Tetragonal YMo2Al4 from first principles

YMo2Al4 was built from YNb2Al4 (I4/mmm; itself a constructed crystal) by replacing Nb by Mo.

Structure relaxed by r2SCAN in our DFT code. Relaxed separately: PBEsol (our DFT code).

Computing times, on virtual CPUs of a shared AMD EPYC server
Method | k-points | One run
r2SCAN (our DFT code) | 8×8×8 | 30 s on 1 CPU
PBEsol (our DFT code) | 8×8×8 | 21 s on 1 CPU
mBEEF (VASP) | 8×8×8 | not given
TPSS (VASP) | 8×8×8 | not given
HSE06 (our DFT code) | 7×7×7 | 33 s on 4 CPUs
HSE12s (our DFT code) | 7×7×7 | 34 s on 4 CPUs
PBEsol+DMFT (w2dynamics) | 8×8×8 | not given
One run is the wall time to compute the 7-atom cell from scratch, at fixed geometry with those k-points, plus any analysis of its bands, orbitals and charges, which differs between methods. DMFT's k-points and times are for primitive cells, which can have fewer atoms, and one run covers its bands and all the iterations of its loop.

The resistivity is only the part that phonons cause in a perfect, ordered crystal, by the Boltzmann equation with harmonic phonons and no thermal expansion. In tests, half of 74 compounds measured 1.1 to 2 times r2SCAN's value, or 1.2 to 2.1 times PBEsol's, in part from their defects. A quarter measured more, carbides often several times as much, and a few about a third less than was computed. The mean over directions is the inverse of the mean conductivity, and is near a polycrystal's value.

The crystal is tetragonal (I4/mmm). Its primitive cell in extended XYZ format, in Å:
7
Lattice="-3.3595 3.3595 2.6671 3.3595 -3.3595 2.6671 3.3595 3.3595 -2.6671" pbc="T T T"
Al 2.057 2.057 0
Al 1.303 1.303 2.667
Al 1.303 -1.303 2.667
Al -1.303 1.303 2.667
Y 0 0 0
Mo 0 3.36 1.334
Mo 3.36 0 1.334

At 0 K, r2SCAN finds no imaginary vibration in a supercell of 56 atoms.

Property | Method and value
Formation energy (eV/atom) | r2SCAN gives −0.430, PBEsol gives −0.382
Volume per atom (Å³) | r2SCAN gives 17.20, PBEsol gives 16.94
Resistivity from phonons at 300 K (mean over directions), in μΩ cm | r2SCAN gives 23.3, PBEsol gives 23.8
Bulk modulus (GPa) | PBEsol gives 140

It has no band gap in r2SCAN, and the states at the Fermi level are mainly Mo d. It has none in HSE06 or HSE12s either. Dynamical mean-field theory (PBEsol+DMFT in w2dynamics; U = 3.2 eV and J = 0.53 eV on Mo d) describes the paramagnet at 600 K. Such results depend on U and J. The paramagnet is a Fermi liquid. It has a mass enhancement of 1.1 and no large unscreened d moment.